Relaxed structures from a DFT study of these cases:
- a 2-atom Ni cluster on Si(100)-(2×1), with one H on each dimer atom
- a single Ni adatom on Si(100)-(2×1), with one H on each dimer atom
- a 3-atom Ni cluster on Si(100)-(2×1), with one H on each dimer atom

They can include metastable forms and reference structures, such as a clean host or a free molecule. Learned potentials proposed many of the starting structures, and made any amorphous part.

A slab (H24NiSi56), relaxed in r2SCAN+rVV10 with the first 32 atoms held:
81
Lattice="10.8715 0 0 0 10.8715 0 0 0 28.8" pbc="T T F"
H 0.804 0.807 2.006
H 6.238 0.805 2
H 1.911 1.913 2.006
H 7.349 1.916 2
H 3.522 3.525 2.006
H 8.956 3.523 2
H 4.629 4.631 2.006
H 10.066 4.633 2
H 0.802 6.241 2
H 6.24 6.243 2.006
H 7.347 7.349 2.006
H 1.913 7.351 2
H 3.52 8.959 2
H 8.958 8.961 2.006
H 4.631 10.069 2
H 10.064 10.067 2.006
Si -0.001 0.001 2.928
Si 5.434 0.001 2.928
Si 2.716 2.719 2.928
Si 8.152 2.719 2.928
Si -0.001 5.437 2.928
Si 5.434 5.437 2.928
Si 2.716 8.155 2.928
Si 8.152 8.155 2.928
Si 4.076 1.36 4.287
Si 9.511 1.36 4.287
Si 1.358 4.078 4.287
Si 6.793 4.078 4.287
Si 4.076 6.796 4.287
Si 9.511 6.796 4.287
Si 1.358 9.514 4.287
Si 6.793 9.514 4.287
Si 8.136 0.018 5.65
Si 5.463 2.691 5.649
Si 10.844 2.748 5.638
Si 8.17 5.421 5.639
Si 0.023 8.131 5.637
Si 5.406 8.181 5.638
Si 2.733 10.855 5.639
Si 2.703 5.451 5.661
Si 1.357 1.371 6.91
Si 4.086 4.068 6.936
Si 6.783 6.796 6.91
Si 9.52 9.505 6.928
Si 6.8 1.353 7.093
Si 9.502 4.082 7.072
Si 1.354 6.8 7.074
Si 4.071 9.523 7.072
Si 0.008 0.014 8.225
Si 2.728 2.698 8.243
Si 5.456 5.426 8.243
Si 8.139 8.145 8.225
Si 8.163 2.72 8.49
Si 0.005 5.375 8.495
Si 2.779 8.148 8.495
Si 5.433 10.862 8.49
Ni 0.684 7.47 9.267
Si 9.603 1.286 9.723
Si 4.007 1.421 9.742
Si 1.446 3.965 9.742
Si 6.732 4.147 9.742
Si 4.188 6.707 9.742
Si 9.388 6.837 9.717
Si 6.867 9.422 9.723
Si 1.317 9.637 9.717
Si 4.933 3.22 10.947
Si 3.229 4.925 10.947
Si 10.37 8.655 10.944
Si 8.677 10.348 10.902
Si 2.236 0.496 10.993
Si 0.52 2.185 10.97
Si 7.657 5.917 10.993
Si 5.969 7.634 10.97
H 5.308 2.845 12.343
H 2.854 5.3 12.342
H 10.73 8.295 12.345
H 8.344 10.681 12.319
H 2.617 0.104 12.381
H 0.129 2.569 12.359
H 8.049 5.536 12.381
H 5.585 8.024 12.358

A slab (H24NiSi56), relaxed in PBEsol with the first 32 atoms held:
81
Lattice="10.8715 0 0 0 10.8715 0 0 0 28.8" pbc="T T F"
H 0.804 0.807 2.006
H 6.238 0.805 2
H 1.911 1.913 2.006
H 7.349 1.916 2
H 3.522 3.525 2.006
H 8.956 3.523 2
H 4.629 4.631 2.006
H 10.066 4.633 2
H 0.802 6.241 2
H 6.24 6.243 2.006
H 7.347 7.349 2.006
H 1.913 7.351 2
H 3.52 8.959 2
H 8.958 8.961 2.006
H 4.631 10.069 2
H 10.064 10.067 2.006
Si -0.001 0.001 2.928
Si 5.434 0.001 2.928
Si 2.716 2.719 2.928
Si 8.152 2.719 2.928
Si -0.001 5.437 2.928
Si 5.434 5.437 2.928
Si 2.716 8.155 2.928
Si 8.152 8.155 2.928
Si 4.076 1.36 4.287
Si 9.511 1.36 4.287
Si 1.358 4.078 4.287
Si 6.793 4.078 4.287
Si 4.076 6.796 4.287
Si 9.511 6.796 4.287
Si 1.358 9.514 4.287
Si 6.793 9.514 4.287
Si 8.134 0.019 5.646
Si 5.464 2.689 5.646
Si 10.843 2.749 5.634
Si 8.172 5.42 5.635
Si 0.024 8.129 5.633
Si 5.404 8.182 5.634
Si 2.734 10.854 5.635
Si 2.702 5.452 5.657
Si 1.357 1.371 6.902
Si 4.086 4.068 6.927
Si 6.783 6.796 6.902
Si 9.52 9.505 6.919
Si 6.8 1.353 7.088
Si 9.502 4.082 7.067
Si 1.354 6.8 7.069
Si 4.071 9.523 7.067
Si 0.008 0.014 8.216
Si 2.728 2.698 8.234
Si 5.456 5.426 8.234
Si 8.139 8.145 8.216
Si 8.163 2.72 8.48
Si 0.005 5.375 8.484
Si 2.779 8.148 8.485
Si 5.433 10.862 8.48
Ni 0.684 7.47 9.258
Si 9.602 1.287 9.708
Si 4.007 1.421 9.726
Si 1.446 3.966 9.726
Si 6.732 4.146 9.726
Si 4.188 6.708 9.726
Si 9.389 6.836 9.701
Si 6.867 9.423 9.708
Si 1.317 9.636 9.701
Si 0.523 2.182 10.947
Si 4.93 3.224 10.924
Si 3.232 4.921 10.924
Si 5.972 7.63 10.947
Si 10.367 8.659 10.92
Si 8.681 10.344 10.879
Si 2.233 0.5 10.97
Si 7.654 5.921 10.97
H 0.136 2.562 12.35
H 5.301 2.852 12.334
H 2.861 5.293 12.334
H 5.591 8.017 12.35
H 10.723 8.302 12.336
H 8.351 10.674 12.31
H 2.61 0.111 12.372
H 8.042 5.543 12.372

A slab (H24NiSi56), relaxed in rev-vdW-DF2 with the first 32 atoms held:
81
Lattice="10.8715 0 0 0 10.8715 0 0 0 28.8" pbc="T T F"
H 0.804 0.807 2.006
H 6.238 0.805 2
H 1.911 1.913 2.006
H 7.349 1.916 2
H 3.522 3.525 2.006
H 8.956 3.523 2
H 4.629 4.631 2.006
H 10.066 4.633 2
H 0.802 6.241 2
H 6.24 6.243 2.006
H 7.347 7.349 2.006
H 1.913 7.351 2
H 3.52 8.959 2
H 8.958 8.961 2.006
H 4.631 10.069 2
H 10.064 10.067 2.006
Si -0.001 0.001 2.928
Si 5.434 0.001 2.928
Si 2.716 2.719 2.928
Si 8.152 2.719 2.928
Si -0.001 5.437 2.928
Si 5.434 5.437 2.928
Si 2.716 8.155 2.928
Si 8.152 8.155 2.928
Si 4.076 1.36 4.287
Si 9.511 1.36 4.287
Si 1.358 4.078 4.287
Si 6.793 4.078 4.287
Si 4.076 6.796 4.287
Si 9.511 6.796 4.287
Si 1.358 9.514 4.287
Si 6.793 9.514 4.287
Si 10.844 2.748 5.647
Si 8.168 5.423 5.648
Si 0.023 8.131 5.648
Si 5.406 8.181 5.648
Si 2.73 10.857 5.649
Si 8.137 0.016 5.66
Si 5.462 2.691 5.659
Si 2.705 5.449 5.671
Si 1.357 1.372 6.931
Si 6.781 6.797 6.931
Si 9.521 9.504 6.949
Si 4.086 4.067 6.957
Si 6.801 1.353 7.109
Si 9.499 4.082 7.087
Si 1.355 6.799 7.092
Si 4.072 9.526 7.087
Si 0.008 0.015 8.255
Si 2.727 2.698 8.274
Si 5.455 5.426 8.274
Si 8.138 8.146 8.255
Si 8.161 2.721 8.515
Si 0.002 5.373 8.518
Si 2.78 8.151 8.518
Si 5.433 10.864 8.515
Ni 0.685 7.469 9.321
Si 9.601 1.289 9.76
Si 4.008 1.421 9.779
Si 1.443 3.968 9.778
Si 6.733 4.145 9.779
Si 4.186 6.71 9.778
Si 9.384 6.834 9.754
Si 6.864 9.424 9.76
Si 1.319 9.641 9.754
Si 8.672 10.353 10.947
Si 2.24 0.496 11.042
Si 0.516 2.189 11.018
Si 4.934 3.22 10.994
Si 3.224 4.93 10.992
Si 7.658 5.914 11.042
Si 5.965 7.638 11.018
Si 10.37 8.656 10.992
H 2.628 0.096 12.437
H 0.118 2.58 12.413
H 5.317 2.837 12.397
H 2.842 5.312 12.395
H 8.057 5.526 12.437
H 5.574 8.036 12.413
H 10.736 8.289 12.401
H 8.334 10.691 12.373

A slab (H24Ni2Si56), relaxed in r2SCAN+rVV10 with the first 32 atoms held:
82
Lattice="10.8715 0 0 0 10.8715 0 0 0 28.8" pbc="T T F"
H 0.804 0.807 2.006
H 6.238 0.805 2
H 1.911 1.913 2.006
H 7.349 1.916 2
H 3.522 3.525 2.006
H 8.956 3.523 2
H 4.629 4.631 2.006
H 10.066 4.633 2
H 0.802 6.241 2
H 6.24 6.243 2.006
H 7.347 7.349 2.006
H 1.913 7.351 2
H 3.52 8.959 2
H 8.958 8.961 2.006
H 4.631 10.069 2
H 10.064 10.067 2.006
Si -0.001 0.001 2.928
Si 5.434 0.001 2.928
Si 2.716 2.719 2.928
Si 8.152 2.719 2.928
Si -0.001 5.437 2.928
Si 5.434 5.437 2.928
Si 2.716 8.155 2.928
Si 8.152 8.155 2.928
Si 4.076 1.36 4.287
Si 9.511 1.36 4.287
Si 1.358 4.078 4.287
Si 6.793 4.078 4.287
Si 4.076 6.796 4.287
Si 9.511 6.796 4.287
Si 1.358 9.514 4.287
Si 6.793 9.514 4.287
Si 8.132 0.027 5.637
Si 5.463 2.698 5.639
Si 10.85 2.74 5.643
Si 8.16 5.429 5.649
Si 2.691 5.457 5.637
Si 0.02 8.127 5.639
Si 5.411 8.179 5.653
Si 2.739 10.851 5.654
Si 1.354 1.364 6.941
Si 4.078 4.081 6.903
Si 6.787 6.802 6.946
Si 9.508 9.511 6.903
Si 6.809 1.372 7.076
Si 9.5 4.089 7.062
Si 1.346 6.781 7.076
Si 4.075 9.514 7.102
Si 2.75 2.721 8.24
Si 5.403 5.442 8.24
Si 8.148 8.186 8.24
Si 10.869 10.839 8.24
Si 5.448 0.021 8.488
Si 8.137 2.682 8.534
Si 0.036 5.452 8.534
Si 2.696 8.142 8.488
Ni 10.51 3.08 8.945
Ni 8.839 4.75 9.447
Si 4.014 1.439 9.742
Si 6.652 4.145 9.731
Si 4.131 6.72 9.734
Si 9.444 6.937 9.731
Si 6.869 9.458 9.734
Si 1.279 9.575 9.742
Si 9.561 1.185 9.764
Si 1.532 4.028 9.764
Si 2.219 0.499 10.934
Si 5.937 7.653 10.908
Si 0.53 2.188 10.963
Si 4.937 3.204 11.006
Si 3.27 4.942 11.024
Si 7.626 5.963 10.985
Si 10.385 8.652 11.006
Si 8.647 10.319 11.024
H 2.581 0.137 12.337
H 0.104 2.614 12.326
H 5.594 7.996 12.321
H 5.332 2.808 12.39
H 2.859 5.329 12.406
H 7.956 5.634 12.403
H 10.781 8.257 12.39
H 8.26 10.73 12.406

A slab (H24Ni2Si56), relaxed in r2SCAN+rVV10 with the first 32 atoms held:
82
Lattice="10.8715 0 0 0 10.8715 0 0 0 28.8" pbc="T T F"
H 0.804 0.807 2.006
H 6.238 0.805 2
H 1.911 1.913 2.006
H 7.349 1.916 2
H 3.522 3.525 2.006
H 8.956 3.523 2
H 4.629 4.631 2.006
H 10.066 4.633 2
H 0.802 6.241 2
H 6.24 6.243 2.006
H 7.347 7.349 2.006
H 1.913 7.351 2
H 3.52 8.959 2
H 8.958 8.961 2.006
H 4.631 10.069 2
H 10.064 10.067 2.006
Si -0.001 0.001 2.928
Si 5.434 0.001 2.928
Si 2.716 2.719 2.928
Si 8.152 2.719 2.928
Si -0.001 5.437 2.928
Si 5.434 5.437 2.928
Si 2.716 8.155 2.928
Si 8.152 8.155 2.928
Si 4.076 1.36 4.287
Si 9.511 1.36 4.287
Si 1.358 4.078 4.287
Si 6.793 4.078 4.287
Si 4.076 6.796 4.287
Si 9.511 6.796 4.287
Si 1.358 9.514 4.287
Si 6.793 9.514 4.287
Si 8.123 0.022 5.638
Si 5.455 2.69 5.638
Si 2.696 5.466 5.637
Si 0.028 8.134 5.637
Si 5.423 8.166 5.647
Si 2.731 10.859 5.647
Si 10.848 2.741 5.654
Si 8.175 5.414 5.654
Si 1.357 1.361 6.947
Si 4.076 4.078 6.9
Si 6.795 6.794 6.948
Si 9.511 9.513 6.9
Si 6.775 1.341 7.077
Si 9.511 4.078 7.101
Si 1.376 6.814 7.076
Si 4.078 9.512 7.063
Si 10.831 0.004 8.24
Si 2.713 2.758 8.24
Si 5.437 5.399 8.24
Si 8.19 8.152 8.24
Si 5.459 0.031 8.544
Si 8.133 2.699 8.485
Si 0.019 5.457 8.484
Si 2.687 8.13 8.544
Ni 3.199 10.39 9.136
Ni 4.91 8.679 9.203
Si 9.565 1.284 9.739
Si 1.433 4.024 9.739
Si 6.717 4.132 9.737
Si 9.458 6.872 9.737
Si 4.015 1.535 9.757
Si 4.136 6.626 9.753
Si 6.963 9.453 9.754
Si 1.183 9.574 9.757
Si 0.49 2.228 10.92
Si 7.661 5.928 10.916
Si 2.175 0.543 10.975
Si 4.947 3.253 11.025
Si 3.203 4.911 11.023
Si 5.976 7.613 10.979
Si 10.337 8.643 11.025
Si 8.679 10.386 11.023
H 0.134 2.584 12.326
H 8.014 5.575 12.324
H 2.562 0.155 12.36
H 5.339 2.844 12.405
H 2.81 5.318 12.404
H 5.601 7.988 12.371
H 10.746 8.251 12.405
H 8.272 10.779 12.404

A slab (H24Ni2Si56), relaxed in PBEsol with the first 32 atoms held:
82
Lattice="10.8715 0 0 0 10.8715 0 0 0 28.8" pbc="T T F"
H 0.804 0.807 2.006
H 6.238 0.805 2
H 1.911 1.913 2.006
H 7.349 1.916 2
H 3.522 3.525 2.006
H 8.956 3.523 2
H 4.629 4.631 2.006
H 10.066 4.633 2
H 0.802 6.241 2
H 6.24 6.243 2.006
H 7.347 7.349 2.006
H 1.913 7.351 2
H 3.52 8.959 2
H 8.958 8.961 2.006
H 4.631 10.069 2
H 10.064 10.067 2.006
Si -0.001 0.001 2.928
Si 5.434 0.001 2.928
Si 2.716 2.719 2.928
Si 8.152 2.719 2.928
Si -0.001 5.437 2.928
Si 5.434 5.437 2.928
Si 2.716 8.155 2.928
Si 8.152 8.155 2.928
Si 4.076 1.36 4.287
Si 9.511 1.36 4.287
Si 1.358 4.078 4.287
Si 6.793 4.078 4.287
Si 4.076 6.796 4.287
Si 9.511 6.796 4.287
Si 1.358 9.514 4.287
Si 6.793 9.514 4.287
Si 8.131 0.028 5.633
Si 5.465 2.696 5.636
Si 10.848 2.741 5.641
Si 8.159 5.43 5.644
Si 2.69 5.458 5.633
Si 0.021 8.125 5.635
Si 5.41 8.18 5.65
Si 2.739 10.851 5.652
Si 1.351 1.366 6.937
Si 4.078 4.081 6.895
Si 6.787 6.802 6.94
Si 9.509 9.511 6.894
Si 6.81 1.373 7.069
Si 9.498 4.091 7.055
Si 1.345 6.779 7.069
Si 4.075 9.514 7.096
Si 2.752 2.72 8.231
Si 5.403 5.441 8.231
Si 8.148 8.186 8.231
Si 10.87 10.838 8.231
Si 5.449 0.022 8.476
Si 8.141 2.679 8.524
Si 0.039 5.448 8.524
Si 2.696 8.14 8.476
Ni 10.515 3.074 8.932
Ni 8.837 4.752 9.431
Si 4.017 1.438 9.728
Si 6.652 4.143 9.716
Si 4.129 6.72 9.719
Si 9.447 6.937 9.716
Si 6.87 9.46 9.719
Si 1.28 9.572 9.728
Si 9.562 1.181 9.754
Si 1.537 4.027 9.754
Si 2.218 0.5 10.91
Si 0.536 2.182 10.939
Si 5.941 7.648 10.881
Si 4.934 3.205 10.987
Si 3.279 4.939 11.007
Si 7.623 5.966 10.962
Si 10.384 8.655 10.987
Si 8.65 10.311 11.007
H 2.574 0.143 12.328
H 0.112 2.605 12.316
H 5.605 7.985 12.31
H 5.327 2.813 12.385
H 2.869 5.322 12.402
H 7.951 5.639 12.392
H 10.776 8.262 12.385
H 8.267 10.721 12.402

A slab (H24Ni2Si56), relaxed in rev-vdW-DF2 with the first 32 atoms held:
82
Lattice="10.8715 0 0 0 10.8715 0 0 0 28.8" pbc="T T F"
H 0.804 0.807 2.006
H 6.238 0.805 2
H 1.911 1.913 2.006
H 7.349 1.916 2
H 3.522 3.525 2.006
H 8.956 3.523 2
H 4.629 4.631 2.006
H 10.066 4.633 2
H 0.802 6.241 2
H 6.24 6.243 2.006
H 7.347 7.349 2.006
H 1.913 7.351 2
H 3.52 8.959 2
H 8.958 8.961 2.006
H 4.631 10.069 2
H 10.064 10.067 2.006
Si -0.001 0.001 2.928
Si 5.434 0.001 2.928
Si 2.716 2.719 2.928
Si 8.152 2.719 2.928
Si -0.001 5.437 2.928
Si 5.434 5.437 2.928
Si 2.716 8.155 2.928
Si 8.152 8.155 2.928
Si 4.076 1.36 4.287
Si 9.511 1.36 4.287
Si 1.358 4.078 4.287
Si 6.793 4.078 4.287
Si 4.076 6.796 4.287
Si 9.511 6.796 4.287
Si 1.358 9.514 4.287
Si 6.793 9.514 4.287
Si 8.133 0.026 5.646
Si 5.462 2.699 5.648
Si 2.692 5.456 5.646
Si 0.018 8.128 5.648
Si 10.85 2.739 5.652
Si 8.158 5.431 5.66
Si 5.412 8.177 5.665
Si 2.736 10.854 5.667
Si 4.078 4.081 6.923
Si 9.508 9.511 6.923
Si 1.35 1.368 6.968
Si 6.788 6.801 6.972
Si 6.806 1.37 7.088
Si 9.5 4.089 7.078
Si 1.348 6.783 7.088
Si 4.074 9.515 7.119
Si 2.752 2.723 8.273
Si 5.402 5.44 8.274
Si 8.149 8.187 8.274
Si 10.866 10.837 8.272
Si 5.448 0.023 8.513
Si 2.695 8.141 8.512
Si 8.132 2.677 8.557
Si 0.041 5.458 8.556
Ni 10.516 3.073 8.989
Ni 8.834 4.755 9.505
Si 9.555 1.177 9.806
Si 4.017 1.437 9.78
Si 1.541 4.035 9.806
Si 6.645 4.142 9.775
Si 4.127 6.722 9.771
Si 9.447 6.944 9.775
Si 6.868 9.462 9.771
Si 1.281 9.572 9.78
Si 2.225 0.493 10.98
Si 0.533 2.184 11.012
Si 7.618 5.971 11.045
Si 5.928 7.662 10.953
Si 4.936 3.198 11.061
Si 3.272 4.948 11.081
Si 10.391 8.653 11.061
Si 8.641 10.317 11.08
H 2.594 0.124 12.39
H 0.101 2.617 12.381
H 5.575 8.014 12.373
H 5.341 2.794 12.45
H 2.851 5.344 12.467
H 7.951 5.638 12.47
H 10.796 8.248 12.45
H 8.245 10.738 12.467

A slab (H24Ni3Si56), relaxed in r2SCAN+rVV10 with the first 32 atoms held:
83
Lattice="10.8715 0 0 0 10.8715 0 0 0 28.8" pbc="T T F"
H 0.804 0.807 2.006
H 6.238 0.805 2
H 1.911 1.913 2.006
H 7.349 1.916 2
H 3.522 3.525 2.006
H 8.956 3.523 2
H 4.629 4.631 2.006
H 10.066 4.633 2
H 0.802 6.241 2
H 6.24 6.243 2.006
H 7.347 7.349 2.006
H 1.913 7.351 2
H 3.52 8.959 2
H 8.958 8.961 2.006
H 4.631 10.069 2
H 10.064 10.067 2.006
Si -0.001 0.001 2.928
Si 5.434 0.001 2.928
Si 2.716 2.719 2.928
Si 8.152 2.719 2.928
Si -0.001 5.437 2.928
Si 5.434 5.437 2.928
Si 2.716 8.155 2.928
Si 8.152 8.155 2.928
Si 4.076 1.36 4.287
Si 9.511 1.36 4.287
Si 1.358 4.078 4.287
Si 6.793 4.078 4.287
Si 4.076 6.796 4.287
Si 9.511 6.796 4.287
Si 1.358 9.514 4.287
Si 6.793 9.514 4.287
Si 8.151 0.017 5.639
Si 5.467 2.7 5.641
Si 10.853 2.736 5.641
Si 2.7 5.45 5.649
Si 0.018 8.154 5.633
Si 8.142 5.426 5.663
Si 5.409 8.168 5.652
Si 2.731 10.848 5.656
Si 1.357 1.363 6.943
Si 4.085 4.065 6.926
Si 9.517 9.519 6.938
Si 1.365 6.83 7.049
Si 6.761 6.792 6.968
Si 6.831 1.368 7.058
Si 9.484 4.059 7.052
Si 4.058 9.488 7.089
Si 2.774 2.676 8.226
Si 8.149 8.162 8.248
Si 10.862 0.019 8.27
Si 5.372 5.436 8.294
Si 10.786 5.559 8.393
Si 5.522 10.806 8.417
Si 8.081 2.732 8.54
Si 2.689 8.152 8.529
Ni 10.19 3.406 9.216
Si 1.441 4.216 9.53
Si 6.885 9.428 9.748
Si 4.184 1.26 9.756
Si 9.567 1.275 9.792
Si 6.653 4.158 9.777
Si 4.091 6.709 9.813
Si 9.421 6.91 9.757
Si 1.27 9.618 9.756
Ni 2.77 2.692 10.494
Si 2.273 0.473 11.001
Si 0.507 2.282 10.986
Si 7.635 5.944 10.964
Si 5.928 7.653 10.968
Si 10.357 8.69 10.989
Si 8.633 10.377 11.016
Si 4.975 3.156 11.081
Si 3.213 4.924 11.106
Ni 1.27 4.178 11.768
H 2.548 0.059 12.407
H 0.2 3.043 12.416
H 8.025 5.573 12.357
H 5.58 8.057 12.363
H 10.743 8.29 12.374
H 8.223 10.743 12.403
H 5.432 2.793 12.452
H 2.382 5.266 12.471

A slab (H24Ni3Si56), relaxed in r2SCAN+rVV10 with the first 32 atoms held:
83
Lattice="10.8715 0 0 0 10.8715 0 0 0 28.8" pbc="T T F"
H 0.804 0.807 2.006
H 6.238 0.805 2
H 1.911 1.913 2.006
H 7.349 1.916 2
H 3.522 3.525 2.006
H 8.956 3.523 2
H 4.629 4.631 2.006
H 10.066 4.633 2
H 0.802 6.241 2
H 6.24 6.243 2.006
H 7.347 7.349 2.006
H 1.913 7.351 2
H 3.52 8.959 2
H 8.958 8.961 2.006
H 4.631 10.069 2
H 10.064 10.067 2.006
Si -0.001 0.001 2.928
Si 5.434 0.001 2.928
Si 2.716 2.719 2.928
Si 8.152 2.719 2.928
Si -0.001 5.437 2.928
Si 5.434 5.437 2.928
Si 2.716 8.155 2.928
Si 8.152 8.155 2.928
Si 4.076 1.36 4.287
Si 9.511 1.36 4.287
Si 1.358 4.078 4.287
Si 6.793 4.078 4.287
Si 4.076 6.796 4.287
Si 9.511 6.796 4.287
Si 1.358 9.514 4.287
Si 6.793 9.514 4.287
Si 8.141 0.02 5.636
Si 5.42 8.165 5.627
Si 2.728 10.86 5.644
Si 5.461 2.692 5.655
Si 10.85 2.74 5.655
Si 8.17 5.418 5.652
Si 2.699 5.455 5.653
Si 0.018 8.135 5.652
Si 1.361 1.366 6.94
Si 4.069 4.06 6.932
Si 6.782 6.796 6.935
Si 9.508 9.521 6.934
Si 4.053 9.479 7.032
Si 6.842 1.371 7.071
Si 9.515 4.088 7.092
Si 1.358 6.797 7.087
Si 10.862 0.021 8.248
Si 5.412 5.429 8.24
Si 8.151 8.153 8.248
Si 2.681 2.751 8.279
Si 5.34 0.092 8.378
Si 8.132 2.788 8.517
Si 10.862 5.455 8.505
Si 2.657 8.18 8.509
Ni 4.825 8.735 9.168
Ni 7.39 0.749 9.404
Si 9.607 1.334 9.726
Si 4.093 6.675 9.72
Si 9.435 6.894 9.747
Si 1.268 9.633 9.748
Si 3.97 1.552 9.816
Si 1.4 4.037 9.776
Si 6.693 4.2 9.763
Si 6.935 9.416 9.814
Ni 5.213 10.742 10.518
Si 2.181 0.544 11.002
Si 0.467 2.257 11.009
Si 4.901 3.333 11.03
Si 3.162 4.99 11.027
Si 7.63 5.986 10.959
Si 5.887 7.639 11.008
Si 10.36 8.699 10.953
Si 8.691 10.428 11.033
H 2.518 0.145 12.404
H 0.061 2.645 12.393
H 5.289 2.945 12.419
H 2.76 5.431 12.395
H 7.983 5.621 12.364
H 5.476 7.987 12.399
H 10.719 8.329 12.355
H 8.343 10.781 12.441

A slab (H24Ni3Si56), relaxed in r2SCAN+rVV10 with the first 32 atoms held:
83
Lattice="10.8715 0 0 0 10.8715 0 0 0 28.8" pbc="T T F"
H 0.804 0.807 2.006
H 6.238 0.805 2
H 1.911 1.913 2.006
H 7.349 1.916 2
H 3.522 3.525 2.006
H 8.956 3.523 2
H 4.629 4.631 2.006
H 10.066 4.633 2
H 0.802 6.241 2
H 6.24 6.243 2.006
H 7.347 7.349 2.006
H 1.913 7.351 2
H 3.52 8.959 2
H 8.958 8.961 2.006
H 4.631 10.069 2
H 10.064 10.067 2.006
Si -0.001 0.001 2.928
Si 5.434 0.001 2.928
Si 2.716 2.719 2.928
Si 8.152 2.719 2.928
Si -0.001 5.437 2.928
Si 5.434 5.437 2.928
Si 2.716 8.155 2.928
Si 8.152 8.155 2.928
Si 4.076 1.36 4.287
Si 9.511 1.36 4.287
Si 1.358 4.078 4.287
Si 6.793 4.078 4.287
Si 4.076 6.796 4.287
Si 9.511 6.796 4.287
Si 1.358 9.514 4.287
Si 6.793 9.514 4.287
Si 8.144 0.021 5.649
Si 5.466 2.686 5.609
Si 2.691 5.454 5.619
Si 0.025 8.117 5.628
Si 10.845 2.74 5.657
Si 8.173 5.424 5.67
Si 5.412 8.179 5.653
Si 2.735 10.86 5.666
Si 4.148 4.131 6.854
Si 9.551 9.514 6.911
Si 1.375 1.391 6.952
Si 6.81 6.829 6.95
Si 6.767 1.356 7.055
Si 9.531 4.09 7.114
Si 1.333 6.746 7.055
Si 4.066 9.513 7.099
Si 2.749 2.893 8.166
Si 5.438 5.465 8.246
Si 8.15 8.232 8.249
Si 0.073 10.784 8.267
Si 2.738 8.041 8.429
Si 5.393 0.042 8.497
Si 8.007 2.79 8.455
Si 10.85 5.508 8.556
Ni 1.329 1.693 9.412
Ni 10.104 3.372 9.389
Si 9.407 1.239 9.502
Si 3.89 1.479 9.704
Si 4.146 6.698 9.75
Si 1.439 4.028 9.781
Si 6.627 4.165 9.777
Si 9.392 6.954 9.757
Si 1.36 9.329 9.811
Si 6.874 9.505 9.754
Ni 10.829 0.042 10.642
Si 2.299 0.241 10.947
Si 5.923 7.691 10.94
Si 4.83 3.225 10.991
H 9.759 3.231 11.015
Si 3.182 4.959 11.019
Si 7.61 5.969 10.954
Si 10.322 8.65 11.119
Si 8.596 10.466 11.082
Si 0.275 2.413 11.363
H 7.997 5.608 12.35
H 5.527 8.067 12.329
H 8.09 0.023 12.417
H 2.66 0.232 12.39
H 5.246 2.806 12.362
H 2.834 5.391 12.404
H 10.648 8.171 12.491

A slab (H24Ni3Si56), relaxed in PBEsol with the first 32 atoms held:
83
Lattice="10.8715 0 0 0 10.8715 0 0 0 28.8" pbc="T T F"
H 0.804 0.807 2.006
H 6.238 0.805 2
H 1.911 1.913 2.006
H 7.349 1.916 2
H 3.522 3.525 2.006
H 8.956 3.523 2
H 4.629 4.631 2.006
H 10.066 4.633 2
H 0.802 6.241 2
H 6.24 6.243 2.006
H 7.347 7.349 2.006
H 1.913 7.351 2
H 3.52 8.959 2
H 8.958 8.961 2.006
H 4.631 10.069 2
H 10.064 10.067 2.006
Si -0.001 0.001 2.928
Si 5.434 0.001 2.928
Si 2.716 2.719 2.928
Si 8.152 2.719 2.928
Si -0.001 5.437 2.928
Si 5.434 5.437 2.928
Si 2.716 8.155 2.928
Si 8.152 8.155 2.928
Si 4.076 1.36 4.287
Si 9.511 1.36 4.287
Si 1.358 4.078 4.287
Si 6.793 4.078 4.287
Si 4.076 6.796 4.287
Si 9.511 6.796 4.287
Si 1.358 9.514 4.287
Si 6.793 9.514 4.287
Si 8.144 0.022 5.646
Si 5.472 2.678 5.603
Si 2.689 5.457 5.615
Si 0.029 8.112 5.625
Si 10.844 2.741 5.652
Si 8.175 5.423 5.669
Si 5.41 8.18 5.651
Si 2.735 10.86 5.665
Si 4.167 4.144 6.831
Si 1.38 1.401 6.946
Si 6.815 6.836 6.946
Si 9.559 9.518 6.901
Si 6.767 1.352 7.053
Si 9.535 4.091 7.108
Si 1.327 6.737 7.055
Si 4.066 9.512 7.096
Si 2.758 2.919 8.142
Si 5.442 5.473 8.24
Si 8.153 8.243 8.241
Si 0.089 10.775 8.257
Si 7.997 2.805 8.439
Si 2.739 8.034 8.419
Si 5.386 0.044 8.493
Si 10.847 5.502 8.562
Ni 1.35 1.691 9.381
Ni 10.121 3.339 9.353
Si 9.37 1.214 9.468
Si 3.873 1.484 9.683
Si 4.143 6.694 9.743
Si 9.389 6.957 9.745
Si 6.872 9.51 9.744
Si 1.44 4.018 9.775
Si 6.621 4.166 9.77
Si 1.359 9.317 9.804
Ni 10.818 0.041 10.616
Si 2.281 0.248 10.938
Si 7.607 5.971 10.935
Si 5.927 7.687 10.918
Si 4.82 3.222 10.97
H 9.742 3.196 10.956
Si 3.183 4.951 11.008
Si 10.311 8.654 11.105
Si 8.593 10.459 11.078
Si 0.283 2.383 11.346
H 7.992 5.616 12.345
H 5.535 8.06 12.322
H 8.088 0.017 12.426
H 2.647 0.268 12.392
H 5.239 2.8 12.353
H 2.838 5.382 12.407
H 10.64 8.177 12.491
